Relaxed surfaces of Ga (C2/c)

Miller indices refer to the conventional cell with roughly a = 2.8 Å, b = 8.1 Å, c = 3.3 Å, beta = 92.0°. A slab's termination, or an adsorbate's site, needn't be the most stable one. Unless it was free, the lattice is the bulk crystal's, which may come from another functional.

A (021) slab (Ga12), relaxed in r2SCAN:
12
Lattice="2.7398 0 0 -1.3699 5.1845 0 0 0 26.7933" pbc="T T F"
Ga -0.008 0.691 7.209
Ga 1.363 3.162 7.169
Ga -0.01 2.475 9.575
Ga 1.36 4.944 9.711
Ga -0.001 4.578 12.088
Ga -0.007 1.883 12.162
Ga 1.377 1.499 14.632
Ga 0.001 3.989 14.705
Ga 1.38 3.623 17.083
Ga 1.38 0.906 17.218
Ga 0.007 0.22 19.624
Ga 1.378 2.691 19.584

A (110) slab (Ga12), relaxed in r2SCAN:
12
Lattice="3.3321 0 0 0 4.2015 0 0 0 27.5831" pbc="T T F"
Ga 2.499 3.075 7.259
Ga 0.833 0.981 7.444
Ga 2.499 2.065 9.733
Ga 0.833 4.15 10.047
Ga 2.499 1.288 12.263
Ga 0.833 3.372 12.697
Ga 2.499 0.564 14.887
Ga 0.833 2.649 15.32
Ga 2.499 3.988 17.536
Ga 0.833 1.871 17.85
Ga 2.499 2.956 20.14
Ga 0.833 0.862 20.324

A (011) slab (Ga22), relaxed in r2SCAN:
22
Lattice="2.7398 0 0 0 8.6144 0 0 0 30.1257" pbc="T T F"
Ga 0 0.987 7.165
Ga 1.37 3.215 7.973
Ga 1.37 5.672 8.682
Ga 0 7.922 9.192
Ga 0 1.913 10.072
Ga 1.37 4.25 10.943
Ga 1.37 6.906 11.516
Ga 0 0.614 12.382
Ga 0 3.226 13.118
Ga 1.37 5.593 13.915
Ga 1.37 8.19 14.653
Ga 0 1.917 15.473
Ga 0 4.515 16.211
Ga 1.37 6.881 17.008
Ga 1.37 0.879 17.743
Ga 0 3.201 18.61
Ga 0 5.857 19.183
Ga 1.37 8.194 20.054
Ga 1.37 2.185 20.934
Ga 0 4.435 21.444
Ga 0 6.892 22.153
Ga 1.37 0.506 22.96

A (041) slab (Ga18), relaxed in r2SCAN:
18
Lattice="2.7398 0 0 -1.3699 7.7581 0 0 0 28.321" pbc="T T F"
Ga 0.007 2.333 7.226
Ga 0.011 7.602 7.837
Ga 0.017 4.841 8.389
Ga 1.381 2.113 9.659
Ga 0.004 7.202 10.469
Ga 1.373 4.749 10.926
Ga 1.371 2.281 12.249
Ga 1.377 7.593 12.843
Ga 1.373 5 13.621
Ga -0.003 2.758 14.7
Ga -0.007 0.165 15.478
Ga -0.001 5.477 16.072
Ga -0.003 3.009 17.395
Ga 1.366 0.556 17.852
Ga -0.011 5.645 18.662
Ga 1.353 2.917 19.933
Ga 1.359 0.156 20.484
Ga 1.362 5.425 21.095
